Relaxed structures: amorphous SiO2/HfO2 with an oxide layer of 75% Pm and 25% Ga

Each slab has the added oxide between SiO2 below and HfO2 above. Learned potentials melted, quenched and relaxed it. DFT then relaxed only its middle, for up to 12 steps.

A slab (Ga2Hf24O108Pm6Si24), relaxed in r2SCAN:
164
Lattice="10.5 0 0 0 10.5 0 0 0 29" pbc="T T F"
O 6.974 1.133 5.093
O 1.548 0.157 5.317
O 4.211 0.313 5.273
O 9.504 0.503 5.283
O 8.792 3.213 5.282
Si 8.408 1.641 5.681
O 10.424 8.464 5.81
Si 5.689 0.572 5.943
O 9.564 5.928 5.931
Si 2.854 0.858 5.989
Si 0.152 10.073 5.976
O 3.076 2.492 6.064
Si 8.686 4.574 6.228
O 7.142 5.053 6.209
O 6.045 9.573 6.438
Si 9.586 7.378 6.708
O 4.683 4.481 6.826
O 8.088 7.968 6.807
O 5.433 1.809 6.98
Si 4.251 2.934 7.125
O 8.391 1.663 7.316
Si 5.97 5.375 7.273
O 5.741 6.997 7.352
Si 6.633 8.383 7.35
O 2.651 0.529 7.599
O 0.215 10.229 7.612
O 0.504 2.255 7.654
O 9.149 4.119 7.721
Si 9.465 2.589 8.118
Si 1.196 0.878 8.233
O 10.138 7.206 8.241
O 3.826 2.789 8.665
O 6.43 4.784 8.709
O 6.766 9.087 8.792
O 9.024 2.474 9.681
Si 0.107 7.428 9.743
O 1.421 0.971 9.78
O 1.693 7.053 9.81
O 7.097 0.666 10.189
O 10.451 8.985 10.222
Si 3.994 2.787 10.277
Si 6.835 9.591 10.286
Si 6.345 4.846 10.352
O 2.85 9.257 10.452
O 5.922 6.41 10.584
O 3.872 1.223 10.745
O 5.352 3.598 10.677
Si 2.502 0.316 10.823
Si 8.262 1.61 10.819
O 9.882 6.617 10.985
Si 2.421 7.825 11.036
O 5.536 9.033 11.049
O 2.847 3.574 11.083
O 8.055 8.944 11.195
O 9.451 0.686 11.416
O 7.561 4.717 11.454
Si 9.592 9.59 11.459
Si 5.36 7.518 11.602
O 3.774 7.186 11.658
O 0.887 4.767 12.044
O 1.656 0.205 12.115
O 7.516 2.288 12.06
Si 0.296 6.215 12.321
O 1.484 7.4 12.351
Si 2.191 3.926 12.525
Si 7.63 3.73 12.832
O 9.836 9.164 12.969
O 5.861 7.462 13.127
Pm 8.203 7.595 13.403
O 1.822 2.669 13.46
O 3.069 4.855 13.54
O 8.963 3.642 13.707
O 9.939 6.248 13.676
O 6.404 4.167 13.791
Pm 0.735 0.6 13.988
Pm 3.458 7.046 14.15
O 2.588 9.777 14.378
O 8.185 8.747 15.289
Pm 2.841 3.345 15.471
Ga 6.059 4.538 15.569
Pm 9.658 4.426 15.69
O 4.707 5.807 15.756
O 1.918 7.402 15.805
O 4.412 8.358 15.912
O 0.309 9.651 15.863
Pm 6.079 9.843 15.924
O 1.07 1.898 15.97
O 5.035 3.075 16.162
O 1.332 4.821 16.244
O 7.584 5.498 16.237
Hf 2.538 9.393 16.23
Si 9.268 9.538 16.263
O 8.537 0.496 16.415
O 4.138 0.491 16.46
Hf 1.43 6.34 17.465
Hf 4.637 6.894 17.453
O 9.874 6.079 17.567
O 9.534 3.185 17.723
O 6.356 8.262 17.707
O 9.181 8.653 17.658
O 6.412 0.441 17.843
Ga 1.14 1.498 17.75
Hf 4.783 1.797 17.843
O 2.783 2.585 17.962
O 6.642 2.885 18.035
Hf 7.976 6.766 18.016
O 2.91 7.952 18.012
O 2.056 10.399 18.044
O 3.301 5.422 18.091
Hf 8.245 1.549 18.243
O 6.051 5.816 18.453
O 10.176 0.731 18.647
O 4.493 0.209 19.404
Hf 2.707 4.015 19.431
Hf 9.927 4.255 19.398
O 1.123 5.369 19.365
Hf 6.253 9.528 19.428
Hf 6.553 4.186 19.503
O 8.252 5.407 19.499
Hf 2.941 9.319 19.493
Hf 9.711 9.446 19.5
O 8 0.136 19.716
O 4.647 3.222 19.804
O 1.031 2.887 19.924
O 8.065 8.084 19.864
O 4.666 8.168 19.933
O 1.013 8.51 19.922
O 8.216 2.899 19.986
O 2.837 4.117 21.583
O 6.349 4.115 21.586
O 9.845 4.117 21.586
O 2.841 9.365 21.578
O 6.349 9.365 21.58
O 9.844 9.366 21.579
O 2.84 1.588 21.778
O 6.345 1.587 21.775
O 9.842 1.589 21.78
O 2.843 6.837 21.778
O 6.341 6.835 21.774
O 9.841 6.836 21.779
Hf 1.091 2.704 22.069
Hf 4.592 2.702 22.062
Hf 8.094 2.706 22.067
Hf 1.091 7.951 22.06
Hf 4.593 7.952 22.063
Hf 8.092 7.953 22.061
Hf 2.841 0.113 23.165
Hf 6.344 0.116 23.165
Hf 9.842 0.113 23.166
Hf 2.841 5.365 23.17
Hf 6.342 5.368 23.169
Hf 9.841 5.366 23.172
O 1.094 4.07 23.546
O 4.589 4.071 23.534
O 8.097 4.071 23.544
O 1.094 9.316 23.535
O 4.593 9.32 23.533
O 8.095 9.32 23.536
O 1.091 1.259 23.596
O 4.593 1.261 23.587
O 8.091 1.263 23.594
O 1.091 6.513 23.593
O 4.593 6.513 23.596
O 8.088 6.514 23.593

A slab (Ga2Hf24O108Pm6Si24), relaxed in r2SCAN:
164
Lattice="10.5 0 0 0 10.5 0 0 0 29" pbc="T T F"
O 3.003 5.303 5.122
O 2.218 7.992 5.156
O 0.328 6.162 5.355
O 0.389 10.054 5.392
O 3.007 0.001 5.685
O 3.948 2.685 5.676
Si 1.937 6.441 5.66
O 8.006 0.011 5.813
O 5.602 4.932 5.902
O 9.13 8.247 5.881
Si 1.809 9.397 5.918
Si 4.059 4.326 5.968
O 8.254 5.712 6.12
Si 9.542 6.713 6.233
Si 9.46 9.825 6.176
Si 3.913 1.186 6.395
O 5.473 0.71 6.551
Si 6.841 5.403 6.9
Si 6.946 0.243 7.057
O 2.064 6.485 7.285
O 3.537 4.511 7.449
O 1.465 8.93 7.48
O 6.519 6.773 7.723
O 9.767 10.467 7.666
O 3.166 1.264 7.84
O 10.076 6.903 7.76
O 6.835 9.361 7.927
O 7.665 1.368 8.008
O 7.048 4.171 7.955
Si 1.074 7.456 8.121
Si 9.141 1.09 8.682
Si 6.793 7.977 8.782
O 10.055 2.446 8.918
Si 3.459 4.462 9.04
Si 2.829 1.672 9.348
O 2.475 3.245 9.454
O 4.932 4.129 9.509
Si 6.546 4.073 9.553
O 8.284 7.993 9.601
O 0.704 7.685 9.699
O 5.608 8.15 9.833
O 2.896 5.725 9.892
O 1.526 0.991 10.023
O 4.197 1.323 10.099
O 9.356 0.548 10.191
O 6.706 2.54 10.2
Si 0.119 1.709 10.413
Si 9.712 7.714 10.432
O 7.068 5.175 10.553
Si 5.544 1.641 10.889
O 6.252 0.126 10.98
O 9.484 6.309 11.225
Si 5.631 9.069 11.169
Si 2.676 5.58 11.514
O 4.107 9.288 11.525
O 9.885 8.745 11.675
O 1.188 5.023 11.847
O 10.426 2.049 11.954
O 3.715 4.468 12.071
Pm 8.313 10.19 12.107
O 2.912 7.009 12.197
O 6.685 8.413 12.194
O 5.121 2.243 12.324
Si 10.365 5.698 12.472
Pm 7.22 5.985 12.697
Si 3.303 8.53 12.704
O 1.988 9.425 12.899
Si 3.89 3.112 12.983
O 2.545 2.258 13.116
O 9.203 4.764 13.102
O 0.316 6.85 13.528
Ga 0.538 8.719 13.652
Hf 0.803 1.868 13.969
O 4.247 8.329 13.97
O 10.003 10.331 13.952
O 7.346 10.435 14.148
O 6.957 4.088 14.16
O 4.346 3.631 14.433
O 8.119 7.212 14.462
Ga 8.807 3.713 14.646
O 0.351 3.597 14.69
O 9.008 1.854 14.915
Si 8.698 0.269 14.972
O 5.357 6.024 14.957
Si 5.636 4.417 15.078
Pm 6.406 8.465 15.226
O 1.139 8.478 15.485
Pm 3.192 7.076 15.704
Pm 9.956 6.792 15.809
O 1.462 1.617 15.867
O 1.509 5.469 16.137
O 8.783 4.655 16.192
O 8.654 9.745 16.199
O 4.493 8.812 16.524
O 5.666 3.838 16.577
Hf 1.324 3.605 16.699
Pm 1.378 10.127 17.253
O 6.906 8.344 17.739
O 3.692 6.2 17.779
O 3.451 0.697 17.895
O 9.895 0.756 17.942
O 2.911 3.455 18.048
O 9.841 6.164 17.962
O 6.591 0.417 18.099
O 10.496 3.484 18.203
Hf 4.839 4.623 18.209
Hf 8.549 4.675 18.157
O 6.713 5.568 18.188
Hf 4.816 9.688 18.226
O 10.297 8.721 18.264
Hf 8.433 9.732 18.306
O 2.732 8.768 18.59
O 8.141 3.008 19.223
Hf 3.294 1.903 19.41
O 5.105 3.051 19.439
Hf 10.016 1.928 19.457
Hf 3.249 7.14 19.531
Hf 6.716 7.165 19.487
Hf 6.619 1.724 19.609
Hf 10.093 7.231 19.582
O 5.038 8.313 19.68
O 1.411 1.185 19.853
O 8.336 8.386 19.855
O 8.418 0.597 20.045
O 4.894 5.794 20.034
O 8.492 5.829 20.039
O 1.422 6.314 20.001
O 4.854 0.599 20.075
O 3.167 1.855 21.698
O 6.664 1.855 21.694
O 10.165 1.857 21.695
O 3.167 7.102 21.681
O 6.67 7.106 21.68
O 10.174 7.103 21.679
O 3.17 4.573 21.881
O 6.668 4.576 21.873
O 10.169 4.575 21.879
O 3.168 9.827 21.886
O 6.667 9.829 21.889
O 10.17 9.829 21.883
Hf 1.419 0.443 22.177
Hf 4.918 0.444 22.181
Hf 8.419 0.444 22.178
Hf 1.42 5.69 22.161
Hf 4.919 5.692 22.16
Hf 8.419 5.693 22.159
Hf 3.169 3.108 23.279
Hf 6.668 3.111 23.275
Hf 10.167 3.109 23.277
Hf 3.168 8.351 23.269
Hf 6.669 8.353 23.271
Hf 10.17 8.352 23.267
O 1.418 7.054 23.637
O 4.922 7.059 23.633
O 8.421 7.06 23.633
O 1.414 1.81 23.652
O 4.92 1.813 23.655
O 8.416 1.815 23.651
O 1.419 4.253 23.695
O 4.92 4.257 23.695
O 8.416 4.259 23.693
O 1.419 9.496 23.699
O 4.915 9.5 23.704
O 8.422 9.501 23.699

A slab (Ga2Hf24O108Pm6Si24), relaxed in r2SCAN:
164
Lattice="10.5 0 0 0 10.5 0 0 0 29" pbc="T T F"
O 5.545 3.432 5.245
O 0.218 3.483 5.241
O 7.656 1.917 5.314
O 2.867 2.865 5.279
O 0.972 0.906 5.377
O 0.403 8.743 5.434
O 8.999 10.304 5.434
O 10.279 6.094 5.551
O 8.203 4.44 5.65
Si 1.363 2.436 5.768
Si 7.058 3.302 5.862
Si 9.795 4.607 6.001
O 2.228 7.192 5.964
Si 0.024 10.211 5.955
Si 4.264 2.882 6.125
Si 7.805 0.562 6.179
Si 0.621 7.326 6.174
O 6.435 10.212 6.175
O 4.045 9.175 6.424
O 4.459 1.349 6.654
Si 3.308 7.849 6.973
Si 5.028 10.358 6.957
O 4.31 6.599 7.262
O 1.403 2.57 7.389
O 6.815 3.069 7.433
O 4.238 3.925 7.382
O 10.083 4.404 7.613
O 0.079 10.281 7.593
O 8.265 0.832 7.724
O 2.075 5.135 7.794
O 0.199 7.421 7.759
Si 3.682 5.298 8.016
Si 1.043 3.939 8.189
O 2.537 8.238 8.361
O 5.268 10.115 8.536
Si 9.358 0.05 8.645
Si 7.058 3.728 8.859
O 6.867 5.309 8.887
Si 1.104 7.855 9.025
O 8.47 9.273 9.191
O 8.499 3.327 9.467
O 4.313 5.576 9.513
O 5.938 3.135 9.833
O 1.074 3.589 9.759
O 6.395 7.543 9.792
O 0.499 9.084 9.812
O 9.733 1.07 9.893
Si 5.847 6.019 9.956
O 1.264 6.62 10.072
Si 5.046 10.196 10.164
Si 7.476 8.647 10.309
Si 8.897 2.299 10.615
O 3.726 9.421 10.667
O 6.469 9.796 10.824
O 4.87 1.162 10.863
Pm 1.407 0.158 11.01
Si 5.951 2.3 11.201
O 7.562 1.847 11.447
Si 0.981 3.545 11.387
O 6.037 5.641 11.512
O 8.284 8.123 11.631
O 9.921 2.988 11.68
Si 1.443 6.575 11.686
O 1.887 2.345 11.932
O 1.284 4.972 12.049
O 2.769 7.265 12.232
O 5.51 3.195 12.443
O 10.185 9.97 12.353
O 0.169 7.249 12.453
Ga 3.586 8.887 12.497
Si 9.603 8.51 12.603
Si 6.15 4.648 12.866
O 2.456 10.333 12.912
O 7.699 4.53 13.226
O 5.06 9.018 13.521
Ga 2.147 1.546 13.702
O 5.316 5.453 13.993
Pm 6.815 7.457 14
Pm 8.762 2.466 14.08
O 9.061 8.219 14.097
O 3.518 2.464 14.504
O 0.596 1.92 14.631
Pm 10.362 6.372 15.226
O 3.786 7.401 15.193
O 8.411 0.596 15.416
O 6.928 2.854 15.434
O 1.874 4.776 15.371
O 2.754 0.19 15.515
O 9.474 4.039 15.542
Hf 3.783 5.51 15.639
Hf 4.45 9.234 15.563
Si 3.648 1.541 15.822
O 7.948 6.415 15.751
O 6.34 8.586 15.938
O 5.117 0.856 15.975
Pm 0.138 10.262 16.006
O 1.058 7.964 16.149
Hf 0.724 3.482 16.527
Hf 7.469 4.469 16.529
Hf 7.052 1.198 16.701
O 5.49 4.986 16.756
O 10.244 1.758 17.15
O 3.035 2.402 17.076
O 0.074 5.225 17.434
O 3.148 6.133 17.442
O 9.055 9.024 17.389
Hf 7.534 7.739 17.451
O 3.824 9.122 17.465
O 7.83 2.752 17.82
Hf 2.176 7.898 17.897
O 7.871 5.774 18.14
O 1.109 9.798 18.138
O 6.324 0.06 18.246
O 6.043 7.837 18.715
O 0.995 3.063 18.764
Hf 9.542 2.314 18.994
Pm 4.855 5.861 18.958
Hf 2.804 2.366 19.111
O 0.685 7.391 19.136
Hf 4.912 9.493 19.147
Hf 9.723 5.874 19.152
Hf 10.05 9.202 19.19
O 9.086 0.498 19.63
O 3.55 0.572 19.637
O 3.626 4.003 19.646
O 8.718 7.638 19.615
O 3.538 7.742 19.629
O 9.041 4.092 19.75
O 4.865 2.332 21.304
O 10.116 2.332 21.306
O 4.868 5.834 21.307
O 10.118 5.833 21.307
O 4.867 9.332 21.307
O 10.117 9.332 21.306
O 2.338 2.33 21.501
O 7.589 2.33 21.5
O 2.338 5.829 21.502
O 7.589 5.829 21.502
O 2.339 9.328 21.502
O 7.588 9.329 21.502
Hf 3.452 0.579 21.789
Hf 8.702 0.579 21.789
Hf 3.452 4.079 21.79
Hf 8.704 4.079 21.79
Hf 3.453 7.579 21.791
Hf 8.703 7.58 21.79
Hf 0.867 2.328 22.89
Hf 6.116 2.328 22.89
Hf 0.867 5.827 22.892
Hf 6.117 5.827 22.891
Hf 0.867 9.326 22.891
Hf 6.117 9.327 22.89
O 2.012 0.577 23.312
O 4.82 0.583 23.263
O 7.262 0.577 23.312
O 10.071 0.581 23.263
O 2.013 4.078 23.315
O 4.821 4.082 23.262
O 7.263 4.077 23.314
O 10.07 4.081 23.264
O 2.011 7.575 23.314
O 4.82 7.582 23.265
O 7.261 7.577 23.314
O 10.07 7.583 23.266

A slab (Ga2Hf24O108Pm6Si24), relaxed in r2SCAN:
164
Lattice="10.5 0 0 0 10.5 0 0 0 29" pbc="T T F"
O 1.528 5.65 5.184
O 10.086 7.745 5.283
O 4.692 8.739 5.324
O 2.846 0.21 5.432
O 2.357 2.89 5.385
O 7.409 8.107 5.371
O 0.362 1.265 5.459
O 3.949 4.829 5.808
O 2.122 8.178 5.803
Si 1.901 1.433 5.947
Si 2.369 4.428 5.938
Si 0.961 7.053 5.865
O 8.904 10.155 5.853
Si 8.849 8.543 6.004
Si 3.306 9.261 6.031
O 8.444 2.309 6.084
O 6.804 4.389 6.097
Si 5.981 8.136 6.135
Si 9.491 1.085 6.304
Si 5.364 5.053 6.578
O 5.612 6.641 6.618
Si 8.04 3.655 6.908
O 9.398 4.539 7.16
O 1.598 4.3 7.394
O 0.579 6.617 7.382
O 6.166 9.104 7.442
O 1.927 1.31 7.58
O 8.875 8.168 7.578
O 3.611 9.394 7.63
O 9.86 1.13 7.891
Si 0.256 5.11 7.898
O 5.057 4.369 8.009
O 7.438 3.297 8.385
Si 4.966 9.235 8.521
Si 0.757 1.27 8.696
O 5.147 0.268 8.997
Si 8.748 8.153 9.136
Si 6.147 3.869 9.204
O 7.946 6.765 9.294
O 10.494 5.062 9.485
O 0.91 10.389 9.561
O 4.81 8.176 9.71
O 10.201 8.043 9.8
O 0.659 2.361 9.878
O 7.911 9.341 9.874
O 5.775 2.585 10.114
O 2.267 8.264 10.155
Si 5.214 1.086 10.348
O 6.492 5.014 10.355
Si 0.86 9.003 10.381
Si 7.445 6.286 10.737
O 3.694 1.44 10.853
Si 3.677 8.103 10.914
Si 10.271 5.105 11.083
O 6.115 0.098 11.321
Si 7.144 9.264 11.315
Si 0.364 2.306 11.49
O 3.515 4.15 11.492
O 8.857 5.844 11.51
O 6.774 7.607 11.463
O 3.695 6.647 11.595
O 9.905 3.615 11.726
O 1.18 5.598 11.732
Si 3.288 2.607 11.919
O 0.558 9.087 11.969
O 3.975 9.227 12.002
O 10.282 0.991 12.184
Si 2.769 5.453 12.18
O 1.727 2.59 12.27
O 8.022 9.544 12.606
Si 0.474 10.267 13.094
O 4.105 2.132 13.211
O 1.984 0.068 13.571
Hf 3.943 10.312 13.686
O 2.961 5.442 13.778
Ga 7.634 0.204 13.943
Pm 8.532 4.114 14.134
O 7.587 6.216 14.259
O 5.761 0.673 14.4
O 8.468 1.728 14.401
O 10.119 9.912 14.409
O 10.448 5.082 14.709
Pm 5.398 6.445 14.785
O 4.326 8.728 14.769
O 6.011 4.076 14.996
Pm 9.287 7.627 15.005
Hf 4.667 2.598 15.112
O 1.183 7.367 15.428
O 7.494 9.507 15.375
Hf 1.711 5.463 15.53
O 3.496 0.836 15.753
O 3.11 3.561 15.908
Pm 9.624 0.879 16.306
Hf 6.091 0.03 16.437
O 8.564 3.556 16.374
O 3.515 6.398 16.417
Pm 2.686 8.695 16.427
O 5.851 2.088 16.707
O 0.642 2.487 16.813
Ga 2.416 2.048 16.873
O 6.009 5.936 16.896
Hf 6.696 4.045 17.117
O 8.863 7.454 17.067
O 1.013 10.074 17.43
O 1.01 5.211 17.538
O 7.717 0.302 17.588
O 4.835 9.45 17.55
Hf 9.828 3.923 17.962
Hf 4.388 6.042 18.227
O 3.231 1.948 18.514
O 5.122 4.18 18.522
O 7.987 4.819 18.466
O 2.967 7.538 18.746
O 9.311 2.222 18.763
Pm 8.215 7.017 19.009
O 5.7 7.235 19.2
O 0.203 7.763 19.27
Hf 0.954 9.571 19.305
Hf 7.95 0.988 19.446
Hf 1.31 6.093 19.353
Hf 4.688 8.949 19.452
O 6.365 2.207 19.572
Hf 4.497 2.718 19.707
O 2.993 4.963 19.837
O 10.164 5 19.803
O 9.707 10.26 19.921
O 2.902 9.908 19.95
O 6.361 9.977 19.952
O 1.127 6.313 21.55
O 4.626 6.313 21.547
O 8.126 6.315 21.549
O 1.125 1.064 21.55
O 4.625 1.063 21.552
O 8.128 1.066 21.551
O 1.13 3.787 21.746
O 4.628 3.786 21.747
O 8.128 3.788 21.745
O 1.132 9.038 21.748
O 4.628 9.037 21.747
O 8.128 9.038 21.746
Hf 2.879 4.901 22.034
Hf 6.378 4.902 22.033
Hf 9.879 4.902 22.032
Hf 2.881 10.152 22.037
Hf 6.378 10.152 22.036
Hf 9.88 10.152 22.034
Hf 1.129 2.315 23.135
Hf 4.629 2.316 23.136
Hf 8.129 2.316 23.135
Hf 1.13 7.565 23.134
Hf 4.628 7.564 23.134
Hf 8.127 7.566 23.134
O 2.876 1.024 23.506
O 6.378 1.023 23.506
O 9.879 1.02 23.507
O 2.88 6.273 23.504
O 6.377 6.272 23.504
O 9.877 6.27 23.504
O 2.879 3.464 23.564
O 6.379 3.464 23.561
O 9.879 3.461 23.557
O 2.879 8.713 23.566
O 6.378 8.713 23.562
O 9.879 8.71 23.557

A slab (Ga2Hf24O108Pm6Si24), relaxed in r2SCAN:
164
Lattice="10.5 0 0 0 10.5 0 0 0 29" pbc="T T F"
O 2.196 9.582 5.053
O 3.457 1.497 5.193
O 4.907 9.695 5.212
O 2.229 6.995 5.338
O 3.56 4.339 5.436
O 10.252 8.343 5.569
Si 3.481 10.419 5.624
Si 1.383 8.343 5.772
O 7.583 8.795 5.824
Si 3.714 2.834 6.123
Si 2.72 5.62 6.102
O 10.402 2.577 6.333
Si 6.082 9.27 6.288
O 9.355 0.16 6.409
O 1.267 4.969 6.423
Si 9.071 9.065 6.48
O 5.261 2.635 6.643
O 6.335 0.138 7.104
Si 0.986 3.529 7.097
Si 9.438 1.567 7.189
O 2.467 2.821 7.22
O 5.471 8.047 7.152
O 7.912 2.169 7.342
O 3.667 6.087 7.349
O 3.37 10.364 7.264
O 1.453 8.596 7.378
Si 6.341 1.71 7.459
O 9.073 8.654 8.068
Si 4.519 7.212 8.161
Si 2.511 9.425 8.282
O 0.241 3.894 8.47
O 10.253 1.353 8.583
O 9.43 6.233 8.809
O 3.45 8.221 8.872
O 6.064 1.725 9.041
O 5.482 6.458 9.188
Si 9.018 7.686 9.339
O 1.681 10.189 9.402
Si 10.286 5.043 9.496
Si 0.84 1.036 9.772
O 2.023 2.121 10.042
O 1.01 5.873 10.209
O 7.619 7.692 10.223
O 10.154 8.225 10.419
Si 6.159 1.504 10.645
Si 6.113 7.035 10.595
O 9.314 4.498 10.676
O 4.552 1.27 10.988
O 0.1 0.817 11.229
Si 0.652 7.144 11.234
O 4.983 7.973 11.216
O 6.811 0.144 11.296
Si 3.147 2.084 11.268
O 6.848 2.788 11.269
O 6.105 5.704 11.514
O 3.382 3.566 11.754
O 2.011 7.55 11.885
Pm 3.583 5.874 12.015
O 2.548 0.836 12.245
Si 9.606 4.97 12.22
Ga 6.759 4.216 12.321
O 9.977 6.576 12.266
Pm 8.524 9.394 12.346
O 0.476 4.191 12.546
Si 0.967 0.664 12.671
Pm 4.891 9.825 12.701
O 8.334 4.713 13.151
O 6.779 8.355 13.198
O 0.438 9.814 13.315
O 0.79 1.904 13.717
O 5.695 3.823 13.759
O 5.302 1.153 13.912
Si 0.908 3.509 13.946
O 4.38 6.488 13.915
O 8.604 10.101 14.438
Si 6.003 2.418 14.532
O 2.234 4.25 14.503
Ga 5.894 7.437 14.523
O 7.66 2.201 14.63
O 10.317 3.935 15.072
O 5.015 9.015 15.123
Si 8.165 0.808 15.382
Pm 4.307 4.936 15.619
O 6.452 6.075 15.581
O 2.51 9.55 15.563
Pm 0.339 9.547 15.783
Pm 8.225 4.727 15.975
O 5.628 2.926 16.063
O 9.535 1.109 16.214
Si 3.966 9.571 16.226
O 2.517 6.341 16.291
O 7.008 0.424 16.428
Hf 1.065 4.876 16.439
O 9.97 6.293 16.442
O 4.21 0.561 16.908
O 2.401 3.441 17.019
O 1.01 0.36 17.584
O 4.057 8.657 17.649
Hf 6.076 1.624 17.685
O 10.17 3.856 17.722
Hf 2.666 1.686 17.955
O 7.813 2.654 18.049
O 0.852 8.294 17.983
O 8.31 8.369 17.96
Hf 9.838 1.813 18.111
O 7.889 5.557 18.107
Hf 2.717 7.091 18.125
O 4.192 5.736 18.443
Hf 9.574 6.865 18.384
O 4.451 2.55 18.532
O 1.262 5.733 18.509
O 6.158 0.173 19.139
O 1.063 2.202 19.074
O 9.478 0.215 19.316
Hf 0.888 9.705 19.435
O 2.842 0.221 19.503
Hf 7.871 9.387 19.54
Hf 4.421 4.21 19.642
Hf 8.06 4.22 19.562
Hf 4.478 9.49 19.597
Hf 0.728 4.154 19.655
O 9.634 5.522 19.955
O 2.751 8.189 19.994
O 9.529 2.94 20.124
O 6.236 3.514 20.129
O 6.132 8.328 20.119
O 9.728 8.309 20.097
O 2.659 3.605 20.186
O 0.918 9.559 21.738
O 4.414 9.558 21.737
O 7.916 9.559 21.739
O 0.918 4.311 21.756
O 4.417 4.31 21.757
O 7.919 4.311 21.756
O 0.919 1.788 21.947
O 4.422 1.785 21.946
O 7.921 1.787 21.948
O 0.918 7.033 21.939
O 4.419 7.033 21.94
O 7.918 7.032 21.939
Hf 2.671 2.902 22.242
Hf 6.17 2.902 22.243
Hf 9.669 2.903 22.242
Hf 6.169 8.15 22.222
Hf 9.669 8.148 22.222
Hf 2.669 8.15 22.222
Hf 0.92 0.313 23.325
Hf 4.42 0.311 23.325
Hf 7.921 0.313 23.326
Hf 0.918 5.569 23.335
Hf 4.418 5.57 23.336
Hf 7.918 5.569 23.337
O 2.667 4.277 23.711
O 6.168 4.278 23.71
O 9.667 4.277 23.711
O 2.67 9.524 23.69
O 6.167 9.524 23.689
O 9.672 9.522 23.69
O 2.67 1.463 23.762
O 6.172 1.462 23.764
O 9.67 1.462 23.764
O 2.668 6.719 23.755
O 6.168 6.72 23.757
O 9.668 6.719 23.757

A slab (Ga2Hf24O108Pm6Si24), relaxed in r2SCAN:
164
Lattice="10.5 0 0 0 10.5 0 0 0 29" pbc="T T F"
O 2.8 1.732 5.082
O 3.78 4.45 5.175
O 2.109 9.531 5.315
O 5.702 6.305 5.43
O 2.849 6.98 5.507
Si 4.111 5.93 5.826
Si 3.501 2.99 5.865
O 8.087 7.658 5.901
Si 2.239 0.499 6.013
O 0.204 7.961 6.213
Si 1.842 8.138 6.156
O 8.111 5.045 6.303
Si 7.133 6.383 6.303
O 0.777 1.049 6.44
O 4.866 2.257 6.355
O 9.102 10.183 6.418
O 8.94 2.442 6.728
Si 9.228 8.556 6.67
Si 9.775 1.052 7.027
O 2.535 3.349 7.129
O 3.264 0.193 7.294
Si 8.142 3.76 7.328
O 4.159 5.885 7.45
O 6.579 3.515 7.606
O 2.259 8.384 7.725
Si 5.511 2.351 7.829
O 6.653 6.576 7.845
O 4.837 8.443 7.859
Si 3.508 9.333 8.188
Si 5.133 6.892 8.293
O 8.918 8.432 8.261
O 6.283 1.079 8.475
O 9.939 0.973 8.647
Si 2.794 3.078 8.698
O 8.663 4.085 8.839
O 4.367 2.756 8.898
O 1.843 1.947 9.256
O 2.626 4.488 9.445
O 3.355 9.746 9.706
Si 0.35 1.616 9.784
O 0.251 5.453 9.846
Si 8.403 8.371 9.814
O 4.858 6.693 9.883
Si 6.739 0.619 9.991
O 7.351 9.626 9.95
Si 9.558 4.362 10.15
O 7.703 6.984 10.292
Si 1.746 5.374 10.435
O 10.269 2.934 10.486
O 2.428 6.822 10.74
O 0.631 0.417 10.797
O 7.446 1.789 10.778
O 5.342 0.477 10.941
O 9.624 8.65 10.868
Si 4.089 9.978 11.105
Si 4.026 6.985 11.266
O 6.313 4.758 11.521
O 8.819 4.928 11.457
Si 7.461 5.897 11.57
O 4.522 8.537 11.671
O 1.76 4.531 11.847
O 3.043 0.182 12.095
Si 1.452 0.443 12.163
Pm 6.024 2.702 12.292
Si 10.006 8.654 12.435
O 3.976 6.284 12.687
O 1.303 1.934 12.775
Si 2.162 3.318 12.86
O 7.321 6.822 12.879
O 0.113 7.284 12.986
O 0.734 9.747 12.961
O 3.726 3.054 13.142
O 8.912 9.277 13.43
O 6.826 0.765 13.786
Pm 1.986 6.52 13.808
Pm 6.766 8.688 13.98
O 1.574 3.987 14.222
O 6.96 3.184 14.566
Si 7.41 1.624 14.997
O 1.897 8.504 15.163
O 5.078 8.784 15.44
Pm 10.276 9.43 15.35
O 9.004 1.51 15.473
Pm 3.417 3.448 15.625
Pm 10.282 3.815 15.673
Ga 6.683 4.646 15.664
O 8.366 5.319 15.831
O 4.984 5.354 15.765
O 8.361 8.304 15.849
O 1.294 5.712 15.891
O 4.183 1.508 16.136
Ga 3.416 8.72 16.092
O 6.774 1.301 16.479
O 1.351 2.404 16.604
Hf 8.647 6.871 17.13
O 0.032 7.824 17.335
O 6.346 4.271 17.519
O 3.319 7.325 17.476
O 10.292 0.003 17.647
O 3.18 9.947 17.591
Hf 5.105 0.699 17.668
O 3.14 4.728 17.72
O 10.182 5.125 17.762
Hf 4.952 5.929 17.828
Hf 1.466 6.273 17.77
O 6.699 6.948 17.772
O 6.728 9.775 17.825
Hf 8.242 0.787 17.906
Hf 1.739 1.048 18.015
O 8.816 2.654 18.43
O 3.606 1.868 18.651
O 6.47 1.693 18.913
O 8.636 7.762 19.121
Hf 10.317 8.948 19.167
O 1.219 2.491 19.321
Hf 6.878 3.568 19.255
Hf 10.17 3.869 19.312
Hf 6.67 8.483 19.285
Hf 3.287 8.687 19.301
Hf 3.042 3.608 19.365
O 1.484 7.691 19.385
O 4.889 7.404 19.454
O 4.977 4.619 19.648
O 1.466 5.003 19.715
O 4.904 10.004 19.685
O 1.527 10.23 19.709
O 8.588 10.295 19.698
O 8.419 4.815 19.825
O 3.218 3.726 21.396
O 6.718 3.725 21.398
O 10.217 3.727 21.4
O 3.218 8.975 21.397
O 6.717 8.975 21.398
O 10.217 8.976 21.396
O 3.218 1.002 21.592
O 6.718 1.003 21.594
O 10.218 1.003 21.593
O 3.218 6.253 21.594
O 6.719 6.252 21.594
O 10.219 6.254 21.59
Hf 1.467 5.14 21.882
Hf 4.968 5.14 21.882
Hf 8.469 5.14 21.881
Hf 1.467 10.39 21.879
Hf 4.968 10.389 21.881
Hf 8.467 10.391 21.881
Hf 3.218 2.476 22.98
Hf 6.718 2.477 22.982
Hf 10.218 2.476 22.982
Hf 3.219 7.726 22.981
Hf 6.72 7.725 22.981
Hf 10.218 7.725 22.98
O 1.467 1.329 23.404
O 4.968 1.33 23.406
O 8.469 1.331 23.406
O 1.471 3.77 23.354
O 4.964 3.771 23.355
O 8.465 3.772 23.356
O 1.467 6.58 23.406
O 4.969 6.58 23.406
O 8.471 6.579 23.406
O 1.466 9.02 23.352
O 4.967 9.02 23.354
O 8.467 9.02 23.354
